Relaxed surfaces of CaCu4Sn2 (I4/mcm)

Miller indices refer to the conventional cell with roughly a = 8.1 Å, c = 7.9 Å. A slab's termination, or an adsorbate's site, needn't be the most stable one. Unless it was free, the lattice is the bulk crystal's, which may come from another functional.

A (100) slab with H added as an adsorbate (4 Ca, 16 Cu, 1 H and 8 Sn atoms), relaxed in RPBE with the first 15 atoms held:
29
Lattice="7.9246 0 0 0 8.2068 0 0 0 23.2268" pbc="T T F"
Ca 5.943 0 6.653
Sn 3.99 2.775 7.218
Sn 7.897 5.432 7.218
Cu 1.302 3.043 7.575
Cu 2.66 5.164 7.575
Cu 6.627 3.044 7.657
Cu 5.26 5.163 7.657
Sn 0.018 1.208 9.005
Sn 3.944 6.998 9.005
Cu 2.699 1.253 9.15
Cu 1.263 6.954 9.15
Cu 5.246 1.268 9.289
Cu 6.641 6.939 9.289
Ca 1.981 4.103 10.293
Ca 5.943 4.103 10.434
Cu 1.3 1.201 11.427
Cu 2.72 6.95 11.42
Cu 6.678 1.165 11.568
Sn 0.058 6.894 11.63
Cu 5.287 6.988 11.577
Sn 3.978 1.222 11.704
Cu 5.313 2.988 13.127
Cu 2.658 3.057 13.06
Cu 6.677 5.115 13.127
Sn 3.993 5.359 13.31
Sn 0.053 2.731 13.441
Cu 1.31 5.244 13.518
Ca 1.941 8.157 14.113
H 0.989 6.241 14.748

A (100) slab with H added as an adsorbate (4 Ca, 16 Cu, 1 H and 8 Sn atoms), relaxed in RPBE with the first 15 atoms held:
29
Lattice="7.9246 0 0 0 8.2068 0 0 0 23.2268" pbc="T T F"
Ca 5.943 0 6.653
Sn 3.99 2.775 7.218
Sn 7.897 5.432 7.218
Cu 1.302 3.043 7.575
Cu 2.66 5.164 7.575
Cu 6.627 3.044 7.657
Cu 5.26 5.163 7.657
Sn 0.018 1.208 9.005
Sn 3.944 6.998 9.005
Cu 2.699 1.253 9.15
Cu 1.263 6.954 9.15
Cu 5.246 1.268 9.289
Cu 6.641 6.939 9.289
Ca 1.981 4.103 10.293
Ca 5.943 4.103 10.434
Cu 1.305 1.19 11.417
Cu 6.66 1.152 11.523
Cu 2.694 6.876 11.458
Cu 5.242 6.903 11.584
Sn 3.99 1.134 11.717
Sn -0.001 6.912 11.702
Cu 2.714 3.038 12.991
Cu 5.259 3.014 13.129
Cu 1.318 5.133 13.144
Cu 6.617 5.158 13.224
Sn 0.027 2.738 13.324
Sn 3.949 5.412 13.556
Ca 1.917 8.182 14.08
H 0.375 1.666 14.826

A (100) slab (4 Ca, 16 Cu and 8 Sn atoms), relaxed in RPBE with the first 15 atoms held:
28
Lattice="7.9246 0 0 0 8.2068 0 0 0 23.2268" pbc="T T F"
Ca 5.943 0 6.653
Sn 3.99 2.775 7.218
Sn 7.897 5.432 7.218
Cu 1.302 3.043 7.575
Cu 2.66 5.164 7.575
Cu 6.627 3.044 7.657
Cu 5.26 5.163 7.657
Sn 0.018 1.208 9.005
Sn 3.944 6.998 9.005
Cu 2.699 1.253 9.15
Cu 1.263 6.954 9.15
Cu 5.246 1.268 9.289
Cu 6.641 6.939 9.289
Ca 1.981 4.103 10.293
Ca 5.943 4.103 10.434
Cu 1.287 1.27 11.424
Cu 2.677 6.948 11.421
Cu 6.662 1.25 11.565
Cu 5.23 6.966 11.561
Sn 3.981 1.211 11.708
Sn 7.91 6.999 11.705
Cu 2.671 3.049 13.069
Cu 5.265 3.049 13.149
Cu 1.296 5.168 13.08
Cu 6.629 5.168 13.158
Sn 0.029 2.764 13.495
Sn 3.94 5.452 13.492
Ca 1.974 0.004 14.066

A (100) slab with OH added as an adsorbate (4 Ca, 16 Cu, 1 H, 1 O and 8 Sn atoms), relaxed in RPBE with the first 15 atoms held:
30
Lattice="7.9246 0 0 0 8.2068 0 0 0 23.2268" pbc="T T F"
Ca 5.943 0 6.653
Sn 3.99 2.775 7.218
Sn 7.897 5.432 7.218
Cu 1.302 3.043 7.575
Cu 2.66 5.164 7.575
Cu 6.627 3.044 7.657
Cu 5.26 5.163 7.657
Sn 0.018 1.208 9.005
Sn 3.944 6.998 9.005
Cu 2.699 1.253 9.15
Cu 1.263 6.954 9.15
Cu 5.246 1.268 9.289
Cu 6.641 6.939 9.289
Ca 1.981 4.103 10.293
Ca 5.943 4.103 10.434
Cu 1.31 1.191 11.447
Cu 6.661 1.156 11.526
Cu 2.698 6.887 11.46
Cu 5.245 6.915 11.575
Sn 3.992 1.139 11.725
Sn 0.008 6.911 11.69
Cu 2.712 3.04 12.99
Cu 5.267 3.014 13.141
Cu 1.329 5.141 13.132
Cu 6.619 5.172 13.215
Sn 0.031 2.767 13.296
Sn 3.959 5.406 13.54
Ca 1.918 8.171 14.18
O 0.522 1.399 15.111
H 7.681 1.363 15.704

A (100) slab with OH added as an adsorbate (4 Ca, 16 Cu, 1 H, 1 O and 8 Sn atoms), relaxed in RPBE with the first 15 atoms held:
30
Lattice="7.9246 0 0 0 8.2068 0 0 0 23.2268" pbc="T T F"
Ca 5.943 0 6.653
Sn 3.99 2.775 7.218
Sn 7.897 5.432 7.218
Cu 1.302 3.043 7.575
Cu 2.66 5.164 7.575
Cu 6.627 3.044 7.657
Cu 5.26 5.163 7.657
Sn 0.018 1.208 9.005
Sn 3.944 6.998 9.005
Cu 2.699 1.253 9.15
Cu 1.263 6.954 9.15
Cu 5.246 1.268 9.289
Cu 6.641 6.939 9.289
Ca 1.981 4.103 10.293
Ca 5.943 4.103 10.434
Cu 1.29 1.235 11.477
Cu 6.645 1.23 11.547
Cu 2.671 6.972 11.478
Cu 5.241 6.977 11.546
Sn 3.965 1.192 11.708
Sn 7.922 7.015 11.709
Cu 2.654 3.037 13.036
Cu 1.306 5.169 13.036
Cu 5.265 3.025 13.115
Cu 6.623 5.181 13.116
Sn 0.009 2.817 13.375
Sn 3.953 5.388 13.37
Ca 1.976 0 14.506
O 1.996 8.174 16.488
H 2.005 8.157 17.45
